Relaxed point defects in TlPO4 (Cmcm)

Each is one defect in a periodic cell, named by the atoms that it adds and removes. Nearby atoms may have rearranged, and its site needn't be the most stable one. Unless it was free, the lattice is the bulk crystal's, which may come from another functional.

One O vacancy (O63P16Tl16, charge +2), loosely relaxed in r2SCAN+rVV10:
95
Lattice="10.8644 0 0 5.4322 -7.9883 -7.1103 5.4322 7.9883 -7.1103" pbc="T T T"
Tl 16.304 -0.009 -14.198
P 13.566 -1.076 -12.468
P 19.035 -1.076 -12.473
O 14.826 -0.164 -12.453
O 12.272 -0.134 -12.481
O 20.323 -0.124 -12.495
O 17.768 -0.174 -12.446
O 13.522 -1.847 -11.164
O 19.108 -1.844 -11.167
O 16.301 2.164 -11.176
O 10.868 2.156 -10.873
Tl 10.849 -0.116 -10.663
Tl 16.292 0.063 -10.661
Tl 13.801 3.996 -10.625
Tl 18.796 3.992 -10.626
O 10.886 -2.21 -10.288
O 16.318 -2.036 -10.232
O 8.175 1.908 -10.233
O 13.559 1.91 -10.236
O 9.588 -3.828 -8.953
P 10.865 -2.934 -8.955
O 12.108 -3.877 -8.948
O 15.006 -3.695 -8.928
O 17.549 -3.743 -8.92
P 16.293 -2.81 -8.924
O 9.416 0.191 -8.936
O 12.299 0.2 -8.944
O 14.843 0.248 -8.903
O 6.871 0.262 -8.898
P 8.159 1.134 -8.913
P 13.562 1.132 -8.919
O 9.594 4.236 -8.944
O 12.147 4.241 -8.943
P 10.869 5.135 -8.931
O 15.047 4.089 -8.806
O 17.559 4.105 -8.804
P 16.298 5.015 -8.786
O 10.883 -2.131 -7.666
O 16.309 -2.056 -7.601
O 8.211 1.905 -7.609
O 13.519 1.899 -7.612
O 10.865 5.916 -7.626
O 7.906 -6.05 -7.532
O 13.835 -6.04 -7.533
O 16.29 5.719 -7.449
Tl 8.212 -3.948 -7.201
Tl 13.499 -3.942 -7.206
Tl 5.422 0.009 -7.092
Tl 10.863 -0.02 -7.134
Tl 8.232 4.003 -7.101
Tl 13.513 3.998 -7.098
Tl 16.31 7.818 -7.131
O 10.866 -5.875 -6.7
O 8.113 6.134 -6.662
O 13.612 6.133 -6.665
O 8.104 -1.914 -6.644
O 13.647 -1.911 -6.639
O 5.427 2.088 -6.638
O 10.862 2.072 -6.647
P 10.864 -5.094 -5.403
O 9.593 -4.185 -5.404
O 12.13 -4.178 -5.405
O 6.707 3.779 -5.354
O 4.154 -4.31 -5.346
O 6.708 -4.299 -5.341
P 8.138 -1.152 -5.325
P 13.59 -1.151 -5.319
O 9.442 -0.294 -5.335
O 12.274 -0.316 -5.331
O 6.896 -0.22 -5.298
O 14.819 -0.201 -5.29
P 10.864 2.826 -5.328
P 5.431 2.876 -5.336
O 4.146 3.765 -5.339
O 9.601 3.753 -5.321
O 12.116 3.768 -5.332
P 5.432 -4.838 -4.832
O 8.136 -1.951 -4.025
O 13.607 -1.955 -4.022
O 10.882 2.043 -4.033
O 5.45 2.117 -4.013
Tl 10.855 -0.065 -3.565
Tl 8.139 4.003 -3.598
Tl 13.551 4.01 -3.598
Tl 5.432 0.045 -3.513
O 5.437 -2.066 -3.135
O 10.861 -2.175 -2.97
O 2.62 1.909 -3.037
O 8.274 1.905 -3.039
O 1.419 0.156 -1.737
O 9.45 0.152 -1.726
O 3.966 0.326 -1.697
O 6.904 0.34 -1.698
P 2.649 1.15 -1.729
P 8.227 1.154 -1.726

One Tl vacancy (O64P16Tl15, charge -3), loosely relaxed in r2SCAN+rVV10:
95
Lattice="10.8644 0 0 5.4322 -7.9883 -7.1103 5.4322 7.9883 -7.1103" pbc="T T T"
P 13.593 -1.102 -12.408
P 19.014 -1.103 -12.412
O 12.42 -0.152 -12.365
O 14.918 -0.247 -12.416
O 17.699 -0.23 -12.416
O 20.201 -0.169 -12.38
O 13.617 -1.93 -11.114
O 18.981 -1.926 -11.114
O 16.299 2.13 -11.135
O 10.868 2.161 -11.149
Tl 10.87 0.01 -10.85
Tl 8.157 -3.992 -10.663
Tl 16.307 0.029 -10.655
O 10.866 -2.071 -10.159
O 16.297 -2.073 -10.171
O 8.126 1.877 -10.208
O 13.609 1.883 -10.203
O 9.596 -3.755 -8.853
O 12.142 -3.751 -8.853
O 15.033 -3.767 -8.891
O 17.565 -3.766 -8.891
P 10.868 -2.853 -8.862
P 16.299 -2.868 -8.881
O 6.891 0.209 -8.869
O 9.435 0.227 -8.909
O 12.302 0.225 -8.909
O 14.846 0.209 -8.875
P 8.17 1.121 -8.892
P 13.568 1.119 -8.893
O 15.006 4.124 -8.938
O 17.562 4.095 -8.947
O 9.586 4.2 -8.874
O 12.123 4.185 -8.876
P 10.86 5.093 -8.884
P 16.294 5.061 -8.852
O 8.22 -6.1 -7.622
O 13.494 -6.104 -7.62
O 16.299 -2.104 -7.564
O 8.162 1.92 -7.597
O 13.579 1.912 -7.593
O 10.867 5.888 -7.594
O 10.866 -2.082 -7.547
O 16.31 5.715 -7.535
Tl 13.674 -4.052 -7.085
Tl 8.069 -4.046 -7.087
Tl 5.434 -0.002 -7.113
Tl 10.868 0.002 -7.113
Tl 8.064 4.046 -7.133
Tl 13.639 4.035 -7.128
O 5.42 -5.689 -6.693
O 5.432 2.1 -6.661
O 10.869 2.086 -6.674
O 10.853 -5.893 -6.63
O 8.152 -1.921 -6.628
O 13.573 -1.926 -6.626
O 8.223 6.099 -6.602
O 13.502 6.093 -6.603
P 5.43 -5.056 -5.364
O 12.134 -4.199 -5.355
O 6.889 -0.209 -5.353
O 14.845 -0.215 -5.355
P 10.862 2.849 -5.353
O 9.587 3.747 -5.364
O 12.133 3.753 -5.357
P 10.863 -5.096 -5.342
O 9.596 -4.193 -5.347
O 4.153 -4.105 -5.26
O 6.712 -4.11 -5.271
P 8.167 -1.122 -5.333
P 13.565 -1.125 -5.332
O 9.434 -0.228 -5.32
O 12.301 -0.228 -5.319
P 5.43 2.865 -5.345
O 4.165 3.764 -5.337
O 6.695 3.764 -5.334
O 5.429 2.072 -4.054
O 10.861 2.061 -4.062
O 8.127 -1.877 -4.017
O 13.607 -1.878 -4.015
Tl 8.148 -3.991 -3.554
Tl 13.565 -3.993 -3.555
Tl 5.434 -0.031 -3.571
Tl 8.145 3.994 -3.555
Tl 10.87 -0.022 -3.377
O 10.867 -2.175 -3.08
O 5.433 -2.131 -3.089
O 2.747 1.929 -3.109
O 8.107 1.929 -3.108
O 1.549 0.151 -1.856
O 9.332 0.168 -1.853
O 4.049 0.244 -1.809
O 6.831 0.224 -1.812
P 2.724 1.1 -1.816
P 8.144 1.098 -1.816
Tl 5.443 -0.002 -0.003

One Tl vacancy (O64P16Tl15, charge -2, atomic moments summing to 0.9 μB), loosely relaxed in r2SCAN+rVV10:
95
Lattice="10.8644 0 0 5.4322 -7.9883 -7.1103 5.4322 7.9883 -7.1103" pbc="T T T"
P 13.579 -1.107 -12.422
P 19.03 -1.105 -12.424
O 14.92 -0.283 -12.44
O 17.701 -0.258 -12.439
O 12.423 -0.133 -12.368
O 20.201 -0.15 -12.378
O 13.599 -1.936 -11.13
O 18.996 -1.931 -11.13
O 10.869 2.149 -11.132
O 16.3 2.113 -11.13
Tl 10.874 -0.016 -10.847
Tl 8.165 -3.992 -10.661
Tl 13.572 -3.996 -10.662
Tl 16.307 0.008 -10.665
O 10.864 -2.091 -10.174
O 16.296 -2.083 -10.17
O 8.119 1.902 -10.199
O 13.616 1.907 -10.196
O 9.605 -3.768 -8.858
O 12.139 -3.758 -8.857
O 15.037 -3.774 -8.883
O 17.57 -3.764 -8.881
P 10.869 -2.855 -8.869
P 16.3 -2.87 -8.874
O 6.895 0.208 -8.88
O 9.44 0.233 -8.921
O 12.298 0.235 -8.918
O 14.843 0.209 -8.885
P 8.169 1.119 -8.895
P 13.57 1.121 -8.895
O 9.584 4.202 -8.891
O 12.121 4.184 -8.893
O 15 4.188 -8.894
O 17.566 4.161 -8.9
P 10.858 5.097 -8.894
P 16.291 5.084 -8.879
O 8.152 -6.099 -7.605
O 13.548 -6.1 -7.606
O 10.863 -2.081 -7.558
O 16.296 -2.1 -7.56
O 8.165 1.906 -7.591
O 13.582 1.906 -7.589
O 16.305 5.8 -7.555
O 10.868 5.872 -7.59
Tl 8.128 -4.022 -7.107
Tl 13.624 -4.025 -7.107
Tl 5.435 -0.005 -7.113
Tl 10.868 0.006 -7.115
Tl 8.131 4.009 -7.108
Tl 13.569 4.009 -7.106
O 5.419 -5.768 -6.67
O 5.436 2.091 -6.668
O 10.872 2.094 -6.66
O 10.847 -5.883 -6.629
O 8.151 -1.915 -6.63
O 13.57 -1.917 -6.63
O 8.15 6.091 -6.623
O 13.575 6.091 -6.624
P 5.429 2.865 -5.357
O 4.162 3.764 -5.354
O 9.593 3.761 -5.352
P 5.432 -5.079 -5.34
P 10.863 -5.102 -5.33
O 4.152 -4.158 -5.296
O 6.715 -4.165 -5.308
O 9.598 -4.193 -5.327
O 12.135 -4.204 -5.34
P 8.167 -1.122 -5.33
P 13.565 -1.125 -5.33
O 6.893 -0.209 -5.342
O 9.438 -0.236 -5.312
O 12.297 -0.233 -5.31
O 14.841 -0.216 -5.345
P 10.862 2.857 -5.341
O 6.694 3.766 -5.347
O 12.127 3.769 -5.342
O 5.426 2.083 -4.057
O 8.125 -1.897 -4.021
O 13.609 -1.9 -4.021
O 10.859 2.084 -4.043
Tl 8.144 -3.99 -3.554
Tl 13.565 -3.993 -3.555
Tl 5.433 -0.011 -3.565
Tl 10.87 0.01 -3.383
O 10.867 -2.157 -3.095
O 5.433 -2.115 -3.09
O 2.731 1.932 -3.097
O 8.117 1.929 -3.099
O 1.553 0.129 -1.862
O 9.332 0.152 -1.855
O 6.832 0.244 -1.794
O 4.05 0.272 -1.789
P 2.71 1.102 -1.805
P 8.155 1.1 -1.806
Tl 5.446 -0.003 -0.005

One interstitial O atom (O65P16Tl16, charge -2), loosely relaxed in r2SCAN+rVV10:
97
Lattice="10.8644 0 0 5.4322 -7.9883 -7.1103 5.4322 7.9883 -7.1103" pbc="T T T"
P 13.669 -1.155 -12.442
P 19.07 -1.167 -12.445
O 9.594 -0.514 -12.447
O 15.015 -0.382 -12.445
O 12.493 -0.131 -12.44
O 17.919 -0.097 -12.443
O 13.557 -1.93 -11.138
O 18.896 -1.932 -11.134
O 10.508 1.869 -11.129
O 16.167 2.112 -11.147
Tl 16.414 0.047 -10.665
Tl 8.175 3.97 -10.68
Tl 8.19 -4.002 -10.642
Tl 11.049 -0.116 -10.634
O 10.857 -2.201 -10.253
O 16.227 -2.055 -10.225
O 7.967 1.9 -10.21
O 13.472 2.065 -10.106
O 12.137 -3.909 -8.96
O 9.39 0.196 -9.031
O 15.02 4.259 -8.976
O 15.034 -3.739 -8.878
O 17.559 -3.731 -8.923
P 10.917 -2.935 -8.909
P 16.298 -2.826 -8.92
O 14.847 0.302 -8.948
P 8.138 1.099 -8.925
P 13.56 1.2 -8.87
O 9.599 4.247 -8.902
O 12.125 4.252 -8.858
P 16.347 5.055 -8.871
P 10.864 5.158 -8.86
O 9.591 -3.732 -8.804
O 6.863 0.202 -8.837
O 12.311 0.276 -8.803
O 17.566 4.078 -8.823
O 8.042 -5.923 -7.668
O 11.153 -2.09 -7.679
O 13.405 -6.088 -7.566
O 16.37 -2.041 -7.624
O 8.26 1.869 -7.622
O 10.797 5.928 -7.553
O 13.674 1.904 -7.514
O 16.289 5.786 -7.526
Tl 10.983 -7.945 -7.112
Tl 13.612 -4.017 -7.099
Tl 10.537 -0.1 -7.059
Tl 16.18 0.025 -7.085
Tl 8.199 3.947 -7.101
Tl 13.621 3.985 -7.137
Tl 5.621 7.872 -7.144
Tl 8.006 -3.775 -7.014
O 8.618 -1.538 -6.785
O 5.076 -6.122 -6.645
O 10.729 -5.881 -6.629
O 13.74 -1.943 -6.632
O 10.986 2.028 -6.643
O 5.51 2.124 -6.642
O 8.117 6.059 -6.637
O 13.459 6.055 -6.644
P 5.356 -5.387 -5.332
P 10.811 -5.084 -5.334
O 6.819 -4.993 -5.332
O 12.167 -4.298 -5.337
O 4.298 -4.23 -5.332
O 9.648 -4.074 -5.333
O 7.16 -2.587 -5.334
P 8.075 -1.156 -5.335
P 13.532 -1.159 -5.336
O 12.16 -0.477 -5.335
O 6.787 -0.204 -5.335
O 14.686 -0.086 -5.334
O 9.212 0.182 -5.337
P 10.94 2.787 -5.332
P 5.48 2.899 -5.334
O 9.623 3.665 -5.334
O 4.205 3.786 -5.334
O 6.739 3.815 -5.334
O 12.161 3.76 -5.334
O 13.743 -1.946 -4.042
O 10.986 2.033 -4.018
O 5.513 2.121 -4.029
O 8.618 -1.535 -3.885
Tl 8.008 -3.774 -3.653
Tl 10.535 -0.097 -3.611
Tl 5.321 0.022 -3.583
Tl 8.201 3.943 -3.568
O 2.808 1.908 -3.15
O 11.151 -2.087 -2.99
O 5.502 -2.044 -3.045
O 8.255 1.865 -3.046
O 1.452 0.274 -1.861
O 6.865 0.201 -1.826
P 2.699 1.201 -1.795
O 3.988 0.305 -1.721
P 8.14 1.097 -1.741
O 9.392 0.196 -1.637

One interstitial O atom (O65P16Tl16, charge -1, atomic moments summing to 0.9 μB), loosely relaxed in r2SCAN+rVV10:
97
Lattice="10.8644 0 0 5.4322 -7.9883 -7.1103 5.4322 7.9883 -7.1103" pbc="T T T"
P 13.625 -1.148 -12.452
O 14.936 -0.308 -12.453
P 19.034 -1.162 -12.438
O 9.523 -0.418 -12.432
O 12.405 -0.175 -12.448
O 17.842 -0.145 -12.438
O 10.609 1.919 -11.159
O 13.568 -1.922 -11.144
O 18.929 -1.936 -11.128
O 16.196 2.12 -11.137
Tl 16.34 0.033 -10.667
Tl 10.987 -0.102 -10.631
O 10.872 -2.188 -10.222
O 16.263 -2.062 -10.19
O 8.036 1.895 -10.21
O 13.462 1.937 -10.128
O 9.403 0.202 -8.975
O 15.023 4.196 -8.996
O 12.155 -3.883 -8.931
O 15.051 -3.75 -8.867
O 17.582 -3.739 -8.891
P 10.914 -2.941 -8.892
P 16.315 -2.836 -8.886
O 6.871 0.194 -8.881
O 14.841 0.251 -8.898
P 8.139 1.101 -8.92
O 17.575 4.125 -8.898
O 9.613 4.219 -8.88
O 12.139 4.266 -8.881
P 16.324 5.052 -8.931
P 10.862 5.158 -8.854
O 9.604 -3.775 -8.828
O 12.299 0.199 -8.793
P 13.544 1.133 -8.848
O 8.069 -5.951 -7.664
O 13.466 -6.102 -7.589
O 11.065 -2.132 -7.621
O 16.376 -2.061 -7.576
O 8.201 1.866 -7.607
O 16.272 5.784 -7.587
O 13.616 1.897 -7.53
O 10.825 5.913 -7.538
Tl 10.933 -7.948 -7.118
Tl 13.619 -4.027 -7.105
Tl 10.621 -0.097 -7.065
Tl 16.258 0.038 -7.096
Tl 8.163 3.955 -7.119
Tl 13.63 3.985 -7.142
Tl 5.521 7.858 -7.133
Tl 8.083 -3.798 -7.043
O 8.515 -1.613 -6.762
O 5.146 -6.082 -6.684
O 5.457 2.15 -6.661
O 10.773 -5.865 -6.625
O 13.689 -1.947 -6.638
O 10.913 2.032 -6.635
O 8.116 6.064 -6.648
O 13.5 6.059 -6.641
P 5.394 -5.344 -5.373
O 6.862 -4.89 -5.395
O 4.336 -4.187 -5.361
O 6.876 -0.102 -5.354
P 10.909 2.84 -5.353
O 9.615 3.733 -5.353
O 12.154 3.775 -5.37
P 10.836 -5.08 -5.326
O 12.178 -4.274 -5.326
O 9.642 -4.081 -5.319
P 13.573 -1.155 -5.344
P 8.085 -1.139 -5.307
O 12.243 -0.37 -5.349
O 14.776 -0.154 -5.338
O 9.333 -0.028 -5.265
P 5.459 2.912 -5.345
O 4.198 3.826 -5.339
O 6.735 3.808 -5.339
O 7.139 -2.509 -5.131
O 13.67 -1.942 -4.04
O 5.46 2.135 -4.038
O 10.932 2.112 -4.017
O 8.467 -1.579 -3.815
Tl 2.796 -4.021 -3.578
Tl 8.046 -3.934 -3.621
Tl 5.397 0.037 -3.586
Tl 10.791 0.001 -3.569
Tl 8.203 3.964 -3.565
Tl 2.743 3.977 -3.546
O 2.748 1.892 -3.151
O 11.011 -2.096 -3.073
O 8.203 1.881 -3.077
O 5.423 -2.029 -3.029
O 1.466 0.237 -1.817
O 6.878 0.194 -1.81
P 8.148 1.102 -1.774
P 2.712 1.189 -1.792
O 9.412 0.205 -1.727
O 4.003 0.302 -1.749

One interstitial Tl atom (O64P16Tl17, charge +3), loosely relaxed in r2SCAN+rVV10:
97
Lattice="10.8644 0 0 5.4322 -7.9883 -7.1103 5.4322 7.9883 -7.1103" pbc="T T T"
P 13.579 -0.849 -12.453
O 17.751 -0.247 -12.451
O 12.292 0.005 -12.459
P 19.013 -1.165 -12.449
O 20.28 -0.255 -12.442
O 14.876 -0.01 -12.449
O 19 -1.936 -11.138
O 13.559 -1.643 -11.148
O 10.791 2.128 -11.137
O 16.37 2.116 -11.129
Tl 10.812 0.043 -10.664
Tl 16.362 0.029 -10.666
Tl 13.562 3.925 -10.682
Tl 13.631 -3.627 -10.548
O 10.87 -2.053 -10.172
O 16.252 -2.067 -10.159
O 13.575 1.858 -10.247
O 8.148 1.913 -10.109
O 9.613 -3.811 -8.914
O 15.045 -3.779 -8.856
O 17.579 -3.785 -8.905
O 12.148 -3.749 -8.897
P 10.847 -2.87 -8.888
P 16.327 -2.871 -8.865
O 12.319 0.193 -8.932
O 14.839 0.188 -8.944
P 13.58 1.108 -8.93
O 9.586 4.241 -8.898
O 12.12 4.183 -8.884
O 15.022 4.197 -8.897
O 17.555 4.222 -8.928
P 10.885 5.124 -8.907
P 16.267 5.122 -8.927
O 6.875 0.267 -8.765
O 9.422 0.269 -8.764
P 8.148 1.144 -8.809
O 13.578 -6.083 -7.687
O 13.592 1.88 -7.614
O 10.859 5.936 -7.62
O 16.32 5.925 -7.633
O 8.152 -6.123 -7.544
O 10.819 -2.144 -7.549
O 16.355 -2.13 -7.537
O 8.148 2.072 -7.544
Tl 16.139 -0.054 -7.154
Tl 8.115 4.359 -7.242
Tl 16.225 -7.957 -7.126
Tl 10.931 -7.944 -7.128
Tl 8.167 -4.054 -7.115
Tl 13.564 -4.026 -7.091
Tl 11.01 -0.069 -7.148
Tl 13.581 3.985 -7.145
O 5.35 -5.871 -6.664
O 10.941 -5.859 -6.656
O 13.58 -1.893 -6.661
O 13.586 6.062 -6.655
O 8.156 -1.969 -6.647
O 5.493 2.031 -6.619
O 10.809 2.023 -6.622
O 8.152 6.344 -6.648
O 6.7 -4.241 -5.354
O 12.106 3.773 -5.35
P 5.406 -5.105 -5.35
P 10.888 -5.105 -5.332
O 4.16 -4.153 -5.347
O 9.595 -4.241 -5.332
O 12.135 -4.153 -5.33
P 8.148 -1.249 -5.334
P 13.581 -1.147 -5.342
O 6.911 -0.237 -5.338
O 9.385 -0.235 -5.331
O 12.324 -0.212 -5.344
O 14.836 -0.21 -5.345
Tl 8.148 1.673 -5.345
P 5.409 2.839 -5.334
P 10.893 2.837 -5.342
O 6.801 3.644 -5.33
O 9.503 3.647 -5.342
O 4.198 3.778 -5.347
O 8.143 -1.976 -4.025
O 13.583 -1.883 -4.017
O 5.466 2.037 -4.045
O 10.826 2.043 -4.046
Tl 13.594 -4.014 -3.587
Tl 5.275 -0.06 -3.532
Tl 11.03 -0.048 -3.526
Tl 2.725 3.972 -3.548
O 5.476 -2.135 -3.134
O 10.814 -2.125 -3.146
O 2.706 1.872 -3.066
O 8.15 2.069 -3.144
O 6.875 0.264 -1.926
O 9.422 0.264 -1.922
P 8.149 1.14 -1.88
O 1.458 0.188 -1.73
O 3.979 0.194 -1.739
P 2.716 1.108 -1.745

One interstitial Tl atom (O64P16Tl17, charge +1), loosely relaxed in r2SCAN+rVV10:
97
Lattice="10.8644 0 0 5.4322 -7.9883 -7.1103 5.4322 7.9883 -7.1103" pbc="T T T"
P 13.578 -0.938 -12.477
O 14.869 -0.081 -12.476
O 12.309 -0.047 -12.492
P 19.011 -1.152 -12.431
O 20.291 -0.264 -12.411
O 17.751 -0.234 -12.441
O 18.969 -1.94 -11.135
O 13.543 -1.679 -11.139
O 10.833 2.109 -11.141
O 16.31 2.089 -11.127
Tl 10.898 0.021 -10.672
Tl 16.316 -0.007 -10.68
Tl 13.556 3.796 -10.673
Tl 13.654 -3.712 -10.609
O 8.143 1.889 -10.375
O 10.792 -2.066 -10.19
O 16.276 -2.096 -10.183
O 13.554 1.742 -10.23
P 8.155 1.211 -9.016
O 9.651 -3.854 -8.909
O 17.568 -3.797 -8.897
O 12.181 -3.646 -8.874
P 16.33 -2.851 -8.859
P 10.844 -2.845 -8.886
O 14.865 0.163 -8.871
O 6.901 0.285 -8.913
O 9.43 0.32 -8.91
P 13.585 1.048 -8.871
O 12.103 4.159 -8.898
O 15.046 4.163 -8.921
O 9.569 4.309 -8.897
O 17.579 4.303 -8.937
P 10.889 5.14 -8.905
P 16.263 5.14 -8.929
O 15.036 -3.723 -8.817
O 12.325 0.132 -8.845
O 8.138 2.134 -7.813
O 8.156 -6.193 -7.56
O 10.768 -2.085 -7.572
O 16.387 -2.059 -7.568
O 13.588 1.891 -7.612
O 10.933 5.922 -7.602
O 16.239 5.899 -7.608
O 13.568 -6.159 -7.424
Tl 13.592 4.012 -7.163
Tl 8.112 4.207 -7.152
Tl 10.933 -7.962 -7.128
Tl 8.179 -4.137 -7.136
Tl 13.556 -4.018 -7.077
Tl 10.874 0.006 -7.13
Tl 16.292 0.034 -7.141
O 5.371 -5.897 -6.663
O 8.15 -2.087 -6.668
O 13.568 -1.885 -6.651
O 8.146 6.255 -6.665
O 10.909 -5.875 -6.649
O 5.57 2.145 -6.631
O 10.727 2.125 -6.63
O 13.588 6.087 -6.646
P 5.414 -5.124 -5.354
O 6.714 -4.274 -5.369
P 13.581 -1.088 -5.365
O 12.319 -0.155 -5.367
O 14.849 -0.165 -5.38
P 10.877 -5.123 -5.324
O 9.583 -4.262 -5.332
O 4.181 -4.164 -5.344
O 12.116 -4.172 -5.313
P 8.15 -1.412 -5.322
O 6.863 -0.494 -5.32
O 9.439 -0.501 -5.31
Tl 8.154 1.632 -5.307
P 5.433 2.949 -5.332
P 10.875 2.946 -5.346
O 4.089 3.7 -5.344
O 12.232 3.668 -5.349
O 6.593 4.005 -5.308
O 9.73 4.021 -5.337
O 5.535 2.11 -4.056
O 10.734 2.127 -4.055
O 8.139 -2.132 -4.004
O 13.584 -1.827 -4.035
Tl 2.741 -3.955 -3.58
Tl 5.341 -0.005 -3.562
Tl 10.971 0.023 -3.549
Tl 2.733 3.967 -3.533
O 5.488 -2.088 -3.111
O 10.789 -2.061 -3.115
O 2.687 1.848 -3.072
O 8.127 2.188 -2.859
O 1.447 0.144 -1.761
O 3.988 0.158 -1.785
O 6.883 0.298 -1.834
O 9.413 0.313 -1.831
P 2.713 1.051 -1.774
P 8.143 1.207 -1.706
Tl 10.774 -0.002 -0.007

One interstitial Tl atom (O64P16Tl17, charge +2, atomic moments summing to 0.9 μB), loosely relaxed in r2SCAN+rVV10:
97
Lattice="10.8644 0 0 5.4322 -7.9883 -7.1103 5.4322 7.9883 -7.1103" pbc="T T T"
P 13.58 -0.887 -12.453
O 17.75 -0.234 -12.454
O 12.297 -0.022 -12.461
P 19.013 -1.151 -12.448
O 20.284 -0.247 -12.439
O 14.875 -0.042 -12.445
O 18.991 -1.918 -11.137
O 13.551 -1.674 -11.145
O 10.805 2.119 -11.14
O 16.354 2.101 -11.129
Tl 10.829 0.034 -10.669
Tl 16.357 0.012 -10.671
Tl 13.554 3.867 -10.67
Tl 13.648 -3.679 -10.575
O 10.843 -2.055 -10.181
O 16.256 -2.077 -10.17
O 13.571 1.814 -10.233
O 8.149 1.888 -10.234
O 9.627 -3.825 -8.92
O 17.58 -3.784 -8.91
O 12.161 -3.717 -8.898
P 10.849 -2.863 -8.892
P 16.329 -2.865 -8.865
O 12.315 0.173 -8.901
O 14.844 0.17 -8.918
P 13.581 1.08 -8.903
P 8.15 1.171 -8.9
O 12.109 4.175 -8.879
O 15.023 4.195 -8.893
O 17.555 4.236 -8.94
O 9.576 4.268 -8.899
P 10.882 5.131 -8.905
P 16.266 5.126 -8.927
O 15.047 -3.765 -8.843
O 6.878 0.281 -8.821
O 9.422 0.284 -8.82
O 8.149 2.11 -7.677
O 8.154 -6.165 -7.558
O 13.575 -6.103 -7.562
O 10.81 -2.123 -7.562
O 16.365 -2.101 -7.552
O 13.594 1.876 -7.606
O 10.877 5.932 -7.611
O 16.315 5.912 -7.622
Tl 8.102 4.306 -7.213
Tl 10.917 -7.955 -7.122
Tl 8.173 -4.108 -7.129
Tl 13.557 -4.003 -7.094
Tl 10.959 -0.042 -7.136
Tl 16.187 -0.02 -7.143
Tl 13.578 3.993 -7.143
O 5.363 -5.889 -6.662
O 10.925 -5.87 -6.651
O 8.156 -2.045 -6.659
O 13.579 -1.876 -6.655
O 13.59 6.08 -6.655
O 5.498 2.083 -6.621
O 10.805 2.072 -6.618
O 8.156 6.314 -6.649
P 5.411 -5.115 -5.353
O 6.707 -4.26 -5.36
O 4.169 -4.16 -5.351
P 10.882 -5.115 -5.328
O 9.586 -4.26 -5.328
O 12.124 -4.16 -5.327
P 8.148 -1.338 -5.334
P 13.58 -1.118 -5.342
O 6.889 -0.374 -5.339
O 9.409 -0.374 -5.328
O 12.318 -0.19 -5.343
O 14.841 -0.188 -5.345
Tl 8.149 1.635 -5.344
P 5.422 2.905 -5.337
P 10.882 2.901 -5.343
O 4.16 3.789 -5.347
O 6.724 3.807 -5.332
O 9.584 3.812 -5.345
O 12.148 3.78 -5.347
O 5.477 2.084 -4.055
O 10.811 2.091 -4.052
O 8.142 -2.054 -4.015
O 13.584 -1.87 -4.024
Tl 13.599 -3.996 -3.585
Tl 5.325 -0.03 -3.545
Tl 10.983 -0.015 -3.536
Tl 2.731 3.98 -3.549
O 5.483 -2.111 -3.12
O 10.803 -2.097 -3.129
O 2.702 1.867 -3.075
O 8.146 2.109 -3.011
O 6.876 0.282 -1.868
O 9.42 0.282 -1.863
O 1.454 0.168 -1.755
O 3.983 0.176 -1.768
P 2.716 1.081 -1.771
P 8.147 1.169 -1.788
Tl 10.803 0.011 -0.009

O in place of one Tl atom (O65P16Tl15, charge +1, atomic moments summing to 1.7 μB), loosely relaxed in r2SCAN+rVV10:
96
Lattice="10.8644 0 0 5.4322 -7.9883 -7.1103 5.4322 7.9883 -7.1103" pbc="T T T"
Tl 16.31 0.001 -14.208
P 13.57 -1.107 -12.423
P 19.016 -1.11 -12.412
O 14.872 -0.251 -12.442
O 17.698 -0.27 -12.425
O 12.344 -0.196 -12.375
O 20.217 -0.163 -12.377
O 13.59 -1.904 -11.107
O 19.008 -1.912 -11.101
O 10.884 2.129 -11.139
O 16.309 2.114 -11.117
Tl 10.838 -0.022 -10.758
Tl 8.184 -4 -10.654
Tl 13.568 -3.996 -10.653
Tl 16.277 0.013 -10.644
O 10.88 -2.138 -10.215
O 16.293 -2.081 -10.183
O 8.124 1.936 -10.182
O 13.624 1.938 -10.184
P 16.289 5.024 -9.031
O 9.618 -3.802 -8.879
O 12.134 -3.798 -8.883
O 15.028 -3.762 -8.877
O 17.577 -3.753 -8.88
P 10.873 -2.879 -8.892
P 16.302 -2.864 -8.875
O 6.889 0.227 -8.887
O 9.434 0.245 -8.914
O 14.816 0.215 -8.878
O 12.268 0.274 -8.92
P 8.154 1.13 -8.888
P 13.561 1.137 -8.886
O 9.587 4.212 -8.896
O 12.122 4.211 -8.902
P 10.855 5.128 -8.897
O 15.016 4.267 -8.792
O 17.561 4.262 -8.795
O 7.964 -6.125 -7.605
O 13.748 -6.124 -7.611
O 10.878 -2.084 -7.6
O 16.3 -2.083 -7.566
O 8.163 1.895 -7.569
O 13.565 1.909 -7.571
O 10.86 5.88 -7.582
O 16.297 5.989 -7.46
O 16.273 7.25 -7.328
Tl 8.204 -4.02 -7.147
Tl 13.542 -4.019 -7.146
Tl 5.437 -0.014 -7.096
Tl 10.86 0.022 -7.113
Tl 8.243 3.974 -7.071
Tl 13.462 3.986 -7.068
O 5.435 -5.943 -6.695
O 5.434 2.074 -6.657
O 10.862 -5.875 -6.632
O 8.159 -1.918 -6.633
O 13.576 -1.916 -6.637
O 10.849 2.128 -6.589
O 8.108 6.072 -6.608
O 13.617 6.075 -6.602
O 4.153 -4.282 -5.411
O 6.707 -4.263 -5.424
P 5.43 2.873 -5.36
O 4.167 3.785 -5.378
O 6.704 3.775 -5.367
P 5.437 -5.13 -5.346
P 10.867 -5.107 -5.322
O 9.594 -4.204 -5.316
O 12.14 -4.202 -5.323
P 8.176 -1.144 -5.323
P 13.575 -1.14 -5.331
O 9.463 -0.266 -5.303
O 6.915 -0.223 -5.313
O 12.307 -0.23 -5.323
O 14.85 -0.245 -5.311
P 10.855 2.921 -5.292
O 12.121 3.822 -5.291
O 9.604 3.852 -5.304
O 8.143 -1.942 -4.02
O 13.569 -1.936 -4.027
O 5.416 2.112 -4.042
O 10.821 2.188 -3.972
Tl 2.778 -4.006 -3.585
Tl 8.075 -4.01 -3.588
Tl 5.457 0.022 -3.541
Tl 10.917 0.099 -3.503
O 5.415 -2.09 -3.096
O 10.854 -2.098 -3.109
O 2.671 1.913 -3.096
O 8.133 1.91 -3.102
O 9.343 0.087 -1.961
O 1.583 0.026 -1.935
O 4.06 0.342 -1.753
P 2.685 1.084 -1.805
P 8.192 1.082 -1.81
O 6.854 0.276 -1.749
